Relaxed structures from a DFT study of acetic acid adsorbed on bare MgO(100)

They can include metastable forms and reference structures, such as a clean host or a free molecule. Learned potentials proposed many of the starting structures, and made any amorphous part.

A slab (2 C, 4 H, 48 Mg and 50 O atoms), relaxed in r2SCAN+rVV10 with the first 32 atoms held:
104
Lattice="11.8655 0 0 0 11.8655 0 0 0 25" pbc="T T F"
O 1.464 1.476 5
O 4.431 1.476 5
O 7.397 1.476 5
O 10.364 1.476 5
Mg 2.948 2.96 5.04
Mg 5.915 2.96 5.04
Mg 8.881 2.96 5.04
Mg 11.847 2.96 5.04
O 1.464 4.442 5
O 4.431 4.442 5
O 7.397 4.442 5
O 10.364 4.442 5
Mg 2.948 5.926 5.04
Mg 5.915 5.926 5.04
Mg 8.881 5.926 5.04
Mg 11.847 5.926 5.04
O 1.464 7.408 5
O 4.431 7.408 5
O 7.397 7.408 5
O 10.364 7.408 5
Mg 2.948 8.892 5.04
Mg 5.915 8.892 5.04
Mg 8.881 8.892 5.04
Mg 11.847 8.892 5.04
O 1.464 10.375 5
O 4.431 10.375 5
O 7.397 10.375 5
O 10.364 10.375 5
Mg 2.948 11.859 5.04
Mg 5.915 11.859 5.04
Mg 8.881 11.859 5.04
Mg 11.847 11.859 5.04
Mg 1.453 1.471 7.138
Mg 4.438 1.486 7.11
Mg 7.402 1.479 7.116
Mg 10.367 1.472 7.125
O 2.951 2.959 7.117
O 5.915 2.961 7.116
O 8.877 2.963 7.113
O 11.848 2.962 7.118
Mg 1.463 4.443 7.114
Mg 4.432 4.442 7.117
Mg 7.399 4.441 7.114
Mg 10.361 4.441 7.118
O 2.95 5.928 7.117
O 5.915 5.924 7.115
O 8.877 5.922 7.114
O 11.846 5.926 7.119
Mg 1.453 7.415 7.135
Mg 4.439 7.399 7.107
Mg 7.4 7.405 7.115
Mg 10.363 7.41 7.122
O 2.943 8.904 7.131
O 5.911 8.891 7.116
O 8.875 8.885 7.111
Mg 1.444 10.375 7.094
Mg 4.436 10.377 7.12
Mg 7.403 10.376 7.111
Mg 10.377 10.377 7.145
O 2.941 11.846 7.137
O 5.911 11.86 7.117
O 8.876 11.862 7.112
O 11.859 8.898 7.154
O 11.862 11.85 7.153
Mg 3.016 0.069 9.196
O 1.482 1.49 9.232
O 4.45 1.491 9.235
O 7.394 1.476 9.234
O 10.336 1.509 9.218
Mg 2.945 2.975 9.198
Mg 5.92 2.963 9.197
Mg 8.879 2.962 9.197
Mg 11.845 2.972 9.201
O 1.465 4.448 9.233
O 4.431 4.444 9.237
O 7.395 4.442 9.237
O 10.364 4.443 9.234
Mg 2.945 5.916 9.197
Mg 5.919 5.921 9.196
Mg 8.876 5.918 9.198
Mg 11.845 5.912 9.2
O 1.477 7.413 9.23
O 4.448 7.396 9.231
O 7.392 7.408 9.234
O 10.332 7.374 9.23
Mg 3.023 8.823 9.178
Mg 5.932 8.892 9.194
Mg 8.865 8.893 9.186
O 4.441 10.375 9.242
O 7.392 10.375 9.232
O 10.332 10.367 9.195
Mg 5.934 11.859 9.195
Mg 8.876 11.858 9.192
O 1.597 10.399 9.317
Mg 11.767 0.083 9.377
Mg 11.743 8.801 9.351
H 1.299 10.22 10.236
O 0.211 9.359 11.344
O 11.812 11.574 11.409
C 11.695 10.431 11.917
H 10.014 10.016 13.13
C 11.06 10.301 13.276
H 11.535 9.506 13.847
H 11.089 11.245 13.815

A slab (2 C, 4 H, 48 Mg and 50 O atoms), relaxed in r2SCAN+rVV10 with the first 32 atoms held:
104
Lattice="11.8655 0 0 0 11.8655 0 0 0 25" pbc="T T F"
O 1.464 1.476 5
O 4.431 1.476 5
O 7.397 1.476 5
O 10.364 1.476 5
Mg 2.948 2.96 5.04
Mg 5.915 2.96 5.04
Mg 8.881 2.96 5.04
Mg 11.847 2.96 5.04
O 1.464 4.442 5
O 4.431 4.442 5
O 7.397 4.442 5
O 10.364 4.442 5
Mg 2.948 5.926 5.04
Mg 5.915 5.926 5.04
Mg 8.881 5.926 5.04
Mg 11.847 5.926 5.04
O 1.464 7.408 5
O 4.431 7.408 5
O 7.397 7.408 5
O 10.364 7.408 5
Mg 2.948 8.892 5.04
Mg 5.915 8.892 5.04
Mg 8.881 8.892 5.04
Mg 11.847 8.892 5.04
O 1.464 10.375 5
O 4.431 10.375 5
O 7.397 10.375 5
O 10.364 10.375 5
Mg 2.948 11.859 5.04
Mg 5.915 11.859 5.04
Mg 8.881 11.859 5.04
Mg 11.847 11.859 5.04
Mg 1.461 1.457 7.059
Mg 4.433 1.473 7.134
Mg 7.399 1.477 7.112
Mg 10.367 1.466 7.136
O 0.007 2.94 7.149
O 2.925 2.941 7.147
O 5.913 2.967 7.111
O 8.88 2.968 7.108
Mg 1.464 4.444 7.131
Mg 4.439 4.449 7.115
Mg 7.399 4.446 7.115
Mg 10.357 4.446 7.117
O 2.95 5.921 7.115
O 5.915 5.927 7.116
O 8.88 5.927 7.117
O 11.845 5.921 7.115
Mg 1.463 7.412 7.113
Mg 4.434 7.411 7.116
Mg 7.398 7.411 7.116
Mg 10.36 7.412 7.118
O 2.951 8.891 7.112
O 5.917 8.888 7.113
O 8.878 8.889 7.115
O 11.842 8.889 7.115
Mg 4.433 10.373 7.121
Mg 7.399 10.373 7.117
Mg 10.367 10.379 7.13
O 5.913 11.858 7.113
O 8.878 11.855 7.112
O -0.001 0.012 7.159
O 2.932 0.014 7.159
Mg 1.457 10.386 7.155
O 4.456 1.498 9.207
O 7.396 1.478 9.226
O 10.335 1.499 9.187
Mg 3.017 3.021 9.219
Mg 5.931 2.958 9.193
Mg 8.869 2.956 9.191
Mg 11.779 3.003 9.223
O 1.463 4.449 9.23
O 7.398 4.444 9.233
O 4.443 4.461 9.239
O 10.355 4.456 9.238
Mg 2.946 5.941 9.195
Mg 5.919 5.932 9.199
Mg 8.878 5.93 9.2
Mg 11.847 5.937 9.194
O 1.465 7.401 9.23
O 4.43 7.407 9.233
O 7.397 7.408 9.237
O 10.364 7.404 9.234
Mg 2.946 8.882 9.187
Mg 5.919 8.891 9.196
Mg 8.875 8.89 9.2
Mg 11.847 8.882 9.197
O 1.465 10.345 9.219
O 10.328 10.348 9.233
O 4.46 10.351 9.224
O 7.395 10.377 9.231
Mg 5.928 11.862 9.197
Mg 8.865 11.864 9.196
Mg 3.04 11.795 9.302
Mg 11.739 11.781 9.402
O 1.523 1.571 9.584
C 1.393 1.21 11.042
O 2.599 0.32 11.273
O 0.305 0.558 11.263
H 2.63 2.886 11.725
H 0.881 3.209 11.717
H 2.176 11.409 11.66
C 1.641 2.446 11.896
H 1.59 2.146 12.942

A slab (2 C, 4 H, 48 Mg and 50 O atoms), relaxed in r2SCAN+rVV10 with the first 32 atoms held:
104
Lattice="11.8655 0 0 0 11.8655 0 0 0 25" pbc="T T F"
O 1.464 1.476 5
O 4.431 1.476 5
O 7.397 1.476 5
O 10.364 1.476 5
Mg 2.948 2.96 5.04
Mg 5.915 2.96 5.04
Mg 8.881 2.96 5.04
Mg 11.847 2.96 5.04
O 1.464 4.442 5
O 4.431 4.442 5
O 7.397 4.442 5
O 10.364 4.442 5
Mg 2.948 5.926 5.04
Mg 5.915 5.926 5.04
Mg 8.881 5.926 5.04
Mg 11.847 5.926 5.04
O 1.464 7.408 5
O 4.431 7.408 5
O 7.397 7.408 5
O 10.364 7.408 5
Mg 2.948 8.892 5.04
Mg 5.915 8.892 5.04
Mg 8.881 8.892 5.04
Mg 11.847 8.892 5.04
O 1.464 10.375 5
O 4.431 10.375 5
O 7.397 10.375 5
O 10.364 10.375 5
Mg 2.948 11.859 5.04
Mg 5.915 11.859 5.04
Mg 8.881 11.859 5.04
Mg 11.847 11.859 5.04
Mg 1.462 1.472 7.125
Mg 4.426 1.479 7.116
Mg 7.39 1.486 7.111
Mg 10.375 1.471 7.138
O 2.952 2.963 7.113
O 5.914 2.961 7.116
O 8.877 2.959 7.117
O 11.846 2.962 7.118
Mg 1.467 4.441 7.118
Mg 4.429 4.441 7.114
Mg 7.397 4.442 7.118
Mg 10.365 4.443 7.114
O 2.952 5.922 7.114
O 5.914 5.924 7.115
O 8.878 5.928 7.117
O 11.848 5.926 7.119
Mg 1.466 7.41 7.122
Mg 4.428 7.405 7.114
Mg 7.389 7.399 7.107
Mg 10.375 7.415 7.135
O 2.954 8.885 7.111
O 5.918 8.891 7.116
O 8.885 8.904 7.13
Mg 1.452 10.377 7.145
Mg 4.425 10.376 7.111
Mg 7.393 10.377 7.12
Mg 10.385 10.375 7.095
O 8.887 11.846 7.137
O 2.953 11.862 7.112
O 5.918 11.86 7.117
O 11.835 8.898 7.154
O 11.832 11.85 7.153
Mg 8.812 0.069 9.196
O 1.492 1.509 9.218
O 4.434 1.476 9.234
O 7.379 1.491 9.235
O 10.347 1.49 9.232
Mg 2.949 2.962 9.197
Mg 5.908 2.963 9.197
Mg 8.883 2.975 9.198
Mg 11.849 2.972 9.201
O 1.465 4.443 9.234
O 4.433 4.442 9.236
O 7.397 4.444 9.237
O 10.364 4.448 9.234
Mg 2.952 5.919 9.197
Mg 5.91 5.921 9.196
Mg 8.884 5.916 9.197
Mg 11.849 5.912 9.2
O 1.496 7.374 9.231
O 4.436 7.408 9.234
O 7.38 7.396 9.231
O 10.351 7.414 9.23
Mg 8.805 8.823 9.178
Mg 2.963 8.893 9.186
Mg 5.896 8.893 9.194
O 1.496 10.367 9.195
O 4.436 10.375 9.232
O 7.388 10.375 9.242
Mg 2.952 11.857 9.192
Mg 5.895 11.859 9.195
O 10.231 10.399 9.315
Mg 0.062 0.082 9.377
Mg 0.086 8.801 9.352
H 10.53 10.219 10.234
O 11.609 9.36 11.345
O 0.013 11.575 11.411
C 0.117 10.433 11.923
H 1.754 9.96 13.176
C 0.723 10.302 13.295
H 0.73 11.257 13.814
H 0.197 9.544 13.874

A slab (2 C, 4 H, 48 Mg and 50 O atoms), relaxed in r2SCAN+rVV10 with the first 32 atoms held:
104
Lattice="11.8655 0 0 0 11.8655 0 0 0 25" pbc="T T F"
O 1.464 1.476 5
O 4.431 1.476 5
O 7.397 1.476 5
O 10.364 1.476 5
Mg 2.948 2.96 5.04
Mg 5.915 2.96 5.04
Mg 8.881 2.96 5.04
Mg 11.847 2.96 5.04
O 1.464 4.442 5
O 4.431 4.442 5
O 7.397 4.442 5
O 10.364 4.442 5
Mg 2.948 5.926 5.04
Mg 5.915 5.926 5.04
Mg 8.881 5.926 5.04
Mg 11.847 5.926 5.04
O 1.464 7.408 5
O 4.431 7.408 5
O 7.397 7.408 5
O 10.364 7.408 5
Mg 2.948 8.892 5.04
Mg 5.915 8.892 5.04
Mg 8.881 8.892 5.04
Mg 11.847 8.892 5.04
O 1.464 10.375 5
O 4.431 10.375 5
O 7.397 10.375 5
O 10.364 10.375 5
Mg 2.948 11.859 5.04
Mg 5.915 11.859 5.04
Mg 8.881 11.859 5.04
Mg 11.847 11.859 5.04
Mg 1.466 1.489 7.145
Mg 4.427 1.479 7.125
Mg 7.396 1.474 7.118
Mg 10.365 1.475 7.122
O 5.916 2.96 7.118
O 8.881 2.959 7.119
Mg 1.464 4.421 7.095
Mg 4.426 4.431 7.138
Mg 7.398 4.441 7.114
Mg 10.37 4.431 7.135
O 2.935 5.919 7.137
O 5.914 5.929 7.117
O 8.883 5.928 7.117
O 11.859 5.921 7.131
Mg 1.467 7.414 7.12
Mg 4.441 7.416 7.11
Mg 7.397 7.41 7.117
Mg 10.354 7.417 7.107
O 2.949 8.889 7.117
O 5.916 8.892 7.116
O 8.879 8.892 7.115
O 11.846 8.889 7.116
Mg 1.465 10.381 7.111
Mg 4.434 10.38 7.116
Mg 7.397 10.377 7.114
Mg 10.36 10.378 7.114
O 2.952 11.854 7.112
O 5.918 11.854 7.113
O 8.877 11.855 7.114
O 11.84 11.853 7.111
O 2.939 2.974 7.153
O 11.853 2.971 7.154
O 1.456 1.445 9.195
O 4.464 1.449 9.219
O 10.329 1.445 9.23
O 7.398 1.476 9.234
Mg 5.927 2.957 9.201
Mg 8.867 2.957 9.2
O 7.403 4.443 9.233
O 4.445 4.46 9.232
O 10.368 4.455 9.23
Mg 5.93 5.923 9.198
Mg 8.871 5.922 9.197
Mg 3.024 5.994 9.196
Mg 11.778 6.001 9.178
O 1.464 7.419 9.243
O 4.446 7.428 9.235
O 7.399 7.409 9.237
O 10.351 7.426 9.231
Mg 2.948 8.911 9.195
Mg 5.918 8.898 9.197
Mg 8.876 8.897 9.196
Mg 11.847 8.91 9.195
O 1.464 10.37 9.232
O 4.431 10.372 9.234
O 7.397 10.373 9.236
O 10.363 10.37 9.234
Mg 11.848 11.843 9.186
Mg 2.947 11.854 9.192
Mg 5.917 11.857 9.197
Mg 8.874 11.854 9.197
O 1.488 4.575 9.316
Mg 3.037 2.879 9.378
Mg 11.756 2.855 9.351
H 1.311 4.277 10.235
O 0.445 3.193 11.345
O 2.661 2.932 11.411
C 1.519 2.819 11.921
H 1.163 1.136 13.148
C 1.392 2.197 13.286
H 2.325 2.276 13.839
H 0.566 2.641 13.838

A slab (2 C, 4 H, 48 Mg and 50 O atoms), relaxed in r2SCAN+rVV10 with the first 32 atoms held:
104
Lattice="11.8655 0 0 0 11.8655 0 0 0 25" pbc="T T F"
O 1.464 1.476 5
O 4.431 1.476 5
O 7.397 1.476 5
O 10.364 1.476 5
Mg 2.948 2.96 5.04
Mg 5.915 2.96 5.04
Mg 8.881 2.96 5.04
Mg 11.847 2.96 5.04
O 1.464 4.442 5
O 4.431 4.442 5
O 7.397 4.442 5
O 10.364 4.442 5
Mg 2.948 5.926 5.04
Mg 5.915 5.926 5.04
Mg 8.881 5.926 5.04
Mg 11.847 5.926 5.04
O 1.464 7.408 5
O 4.431 7.408 5
O 7.397 7.408 5
O 10.364 7.408 5
Mg 2.948 8.892 5.04
Mg 5.915 8.892 5.04
Mg 8.881 8.892 5.04
Mg 11.847 8.892 5.04
O 1.464 10.375 5
O 4.431 10.375 5
O 7.397 10.375 5
O 10.364 10.375 5
Mg 2.948 11.859 5.04
Mg 5.915 11.859 5.04
Mg 8.881 11.859 5.04
Mg 11.847 11.859 5.04
Mg 1.458 1.468 7.13
Mg 4.428 1.476 7.119
Mg 7.397 1.478 7.116
Mg 10.375 1.469 7.129
O 2.95 2.962 7.118
O 5.915 2.959 7.121
O 8.879 2.96 7.118
O 11.845 2.962 7.12
Mg 1.465 4.441 7.118
Mg 4.43 4.442 7.119
Mg 7.397 4.443 7.118
Mg 10.365 4.442 7.118
O 2.949 5.925 7.12
O 5.914 5.926 7.12
O 8.88 5.926 7.12
O 11.847 5.925 7.119
Mg 1.465 7.41 7.118
Mg 4.43 7.409 7.118
Mg 7.397 7.408 7.118
Mg 10.365 7.409 7.118
O 2.951 8.889 7.117
O 5.915 8.892 7.121
O 8.879 8.891 7.118
O 11.845 8.889 7.12
Mg 1.458 10.383 7.129
Mg 4.428 10.375 7.119
Mg 7.397 10.373 7.116
Mg 10.375 10.382 7.129
O 2.952 11.858 7.119
O 5.916 11.858 7.121
O 8.878 11.858 7.118
O 11.844 11.858 7.135
O 1.478 1.491 9.229
O 4.435 1.476 9.243
O 7.397 1.476 9.248
O 10.347 1.49 9.25
Mg 2.946 2.958 9.195
Mg 5.912 2.959 9.198
Mg 8.88 2.965 9.187
Mg 11.851 2.957 9.195
O 1.464 4.446 9.242
O 4.432 4.443 9.243
O 7.397 4.443 9.242
O 10.363 4.445 9.243
Mg 2.946 5.926 9.198
Mg 5.913 5.926 9.198
Mg 8.882 5.926 9.198
Mg 11.848 5.926 9.197
O 1.464 7.405 9.242
O 4.432 7.408 9.242
O 7.397 7.408 9.242
O 10.364 7.406 9.242
Mg 2.946 8.893 9.194
Mg 5.912 8.892 9.198
Mg 8.88 8.886 9.187
Mg 11.851 8.894 9.194
O 1.478 10.36 9.226
O 4.435 10.375 9.243
O 7.397 10.375 9.248
O 10.347 10.362 9.248
Mg 2.942 11.858 9.198
Mg 5.911 11.858 9.197
Mg 8.878 11.857 9.172
Mg 11.858 11.858 9.335
O 0.094 11.833 11.505
H 9.444 0.9 11.617
H 9.355 11.005 11.69
C 9.669 0.031 12.242
C 11.147 11.829 12.407
H 9.149 0.09 13.193
H 0.641 11.714 13.679
O 11.538 11.759 13.687

A slab (2 C, 4 H, 48 Mg and 50 O atoms), relaxed in r2SCAN+rVV10 with the first 32 atoms held:
104
Lattice="11.8655 0 0 0 11.8655 0 0 0 25" pbc="T T F"
O 1.464 1.476 5
O 4.431 1.476 5
O 7.397 1.476 5
O 10.364 1.476 5
Mg 2.948 2.96 5.04
Mg 5.915 2.96 5.04
Mg 8.881 2.96 5.04
Mg 11.847 2.96 5.04
O 1.464 4.442 5
O 4.431 4.442 5
O 7.397 4.442 5
O 10.364 4.442 5
Mg 2.948 5.926 5.04
Mg 5.915 5.926 5.04
Mg 8.881 5.926 5.04
Mg 11.847 5.926 5.04
O 1.464 7.408 5
O 4.431 7.408 5
O 7.397 7.408 5
O 10.364 7.408 5
Mg 2.948 8.892 5.04
Mg 5.915 8.892 5.04
Mg 8.881 8.892 5.04
Mg 11.847 8.892 5.04
O 1.464 10.375 5
O 4.431 10.375 5
O 7.397 10.375 5
O 10.364 10.375 5
Mg 2.948 11.859 5.04
Mg 5.915 11.859 5.04
Mg 8.881 11.859 5.04
Mg 11.847 11.859 5.04
Mg 1.463 1.489 7.145
Mg 4.43 1.475 7.122
Mg 7.399 1.474 7.118
Mg 10.368 1.479 7.126
O 5.914 2.959 7.119
O 8.879 2.96 7.118
Mg 1.465 4.421 7.095
Mg 4.425 4.431 7.135
Mg 7.397 4.441 7.114
Mg 10.369 4.431 7.138
O 2.936 5.921 7.13
O 5.912 5.928 7.117
O 8.881 5.929 7.117
O 11.859 5.919 7.137
Mg 1.462 7.414 7.12
Mg 4.441 7.417 7.107
Mg 7.397 7.41 7.118
Mg 10.354 7.416 7.111
O 2.949 8.889 7.116
O 5.916 8.893 7.115
O 8.879 8.893 7.116
O 11.845 8.889 7.117
Mg 1.464 10.381 7.111
Mg 4.434 10.378 7.114
Mg 7.398 10.377 7.114
Mg 10.361 10.38 7.116
O 2.954 11.853 7.111
O 5.918 11.855 7.114
O 8.877 11.855 7.113
O 11.843 11.854 7.112
O 2.941 2.971 7.154
O 11.855 2.974 7.154
O 1.473 1.445 9.196
O 4.465 1.445 9.231
O 10.331 1.449 9.219
O 7.397 1.476 9.234
Mg 5.928 2.957 9.2
Mg 8.868 2.957 9.201
O 7.392 4.443 9.234
O 4.426 4.455 9.23
O 10.35 4.46 9.232
Mg 5.924 5.922 9.197
Mg 8.864 5.923 9.198
Mg 3.017 6.002 9.178
Mg 11.771 5.994 9.196
O 1.465 7.419 9.242
O 4.444 7.426 9.231
O 7.396 7.409 9.237
O 10.349 7.428 9.235
Mg 2.947 8.91 9.194
Mg 5.918 8.897 9.196
Mg 8.877 8.898 9.197
Mg 11.846 8.912 9.195
O 1.465 10.37 9.232
O 4.432 10.37 9.234
O 7.398 10.373 9.236
O 10.364 10.372 9.234
Mg 2.947 11.843 9.186
Mg 5.921 11.854 9.198
Mg 8.878 11.857 9.197
Mg 11.848 11.854 9.192
O 1.441 4.576 9.314
Mg 3.038 2.855 9.352
Mg 11.758 2.879 9.379
H 1.621 4.278 10.232
O 2.482 3.201 11.347
O 0.266 2.939 11.412
C 1.406 2.845 11.93
H 1.769 1.211 13.221
C 1.527 2.273 13.317
H 0.589 2.362 13.859
H 2.343 2.746 13.86

A slab (48 Mg and 48 O atoms), relaxed in r2SCAN+rVV10 with the first 32 atoms held:
96
Lattice="11.8655 0 0 0 11.8655 0 0 0 21" pbc="T T F"
O 1.464 1.476 5
O 4.431 1.476 5
O 7.397 1.476 5
O 10.364 1.476 5
Mg 2.948 2.96 5.04
Mg 5.915 2.96 5.04
Mg 8.881 2.96 5.04
Mg 11.847 2.96 5.04
O 1.464 4.442 5
O 4.431 4.442 5
O 7.397 4.442 5
O 10.364 4.442 5
Mg 2.948 5.926 5.04
Mg 5.915 5.926 5.04
Mg 8.881 5.926 5.04
Mg 11.847 5.926 5.04
O 1.464 7.408 5
O 4.431 7.408 5
O 7.397 7.408 5
O 10.364 7.408 5
Mg 2.948 8.892 5.04
Mg 5.915 8.892 5.04
Mg 8.881 8.892 5.04
Mg 11.847 8.892 5.04
O 1.464 10.375 5
O 4.431 10.375 5
O 7.397 10.375 5
O 10.364 10.375 5
Mg 2.948 11.859 5.04
Mg 5.915 11.859 5.04
Mg 8.881 11.859 5.04
Mg 11.847 11.859 5.04
Mg 1.464 1.476 7.121
Mg 4.431 1.476 7.12
Mg 7.397 1.476 7.121
Mg 10.364 1.476 7.121
O 2.948 2.959 7.121
O 5.914 2.959 7.121
O 8.881 2.959 7.121
O 11.847 2.959 7.121
Mg 1.464 4.442 7.121
Mg 4.431 4.442 7.121
Mg 7.397 4.442 7.121
Mg 10.364 4.442 7.121
O 2.948 5.925 7.121
O 5.914 5.926 7.121
O 8.881 5.926 7.121
O 11.847 5.925 7.121
Mg 1.464 7.409 7.121
Mg 4.431 7.409 7.12
Mg 7.397 7.409 7.121
Mg 10.364 7.409 7.121
O 2.948 8.892 7.12
O 5.914 8.892 7.121
O 8.881 8.892 7.12
O 11.847 8.892 7.12
Mg 1.465 10.375 7.12
Mg 4.431 10.375 7.12
Mg 7.397 10.375 7.12
Mg 10.364 10.375 7.12
O 2.948 11.858 7.12
O 5.914 11.858 7.121
O 8.881 11.858 7.121
O 11.847 11.858 7.12
O 1.464 1.476 9.242
O 4.431 1.476 9.241
O 7.398 1.476 9.241
O 10.364 1.476 9.242
Mg 2.948 2.959 9.201
Mg 5.914 2.959 9.201
Mg 8.88 2.959 9.201
Mg 11.847 2.959 9.202
O 1.465 4.442 9.241
O 4.431 4.442 9.241
O 7.397 4.442 9.241
O 10.364 4.442 9.242
Mg 2.948 5.926 9.201
Mg 5.914 5.926 9.201
Mg 8.881 5.926 9.201
Mg 11.847 5.926 9.201
O 1.465 7.409 9.241
O 4.431 7.409 9.241
O 7.397 7.409 9.241
O 10.364 7.409 9.241
Mg 2.948 8.892 9.201
Mg 5.914 8.892 9.201
Mg 8.881 8.892 9.201
Mg 11.847 8.892 9.201
O 1.465 10.375 9.24
O 4.431 10.375 9.241
O 7.397 10.375 9.241
O 10.364 10.375 9.24
Mg 2.948 11.858 9.201
Mg 5.914 11.858 9.201
Mg 8.881 11.857 9.201
Mg 11.847 11.858 9.201
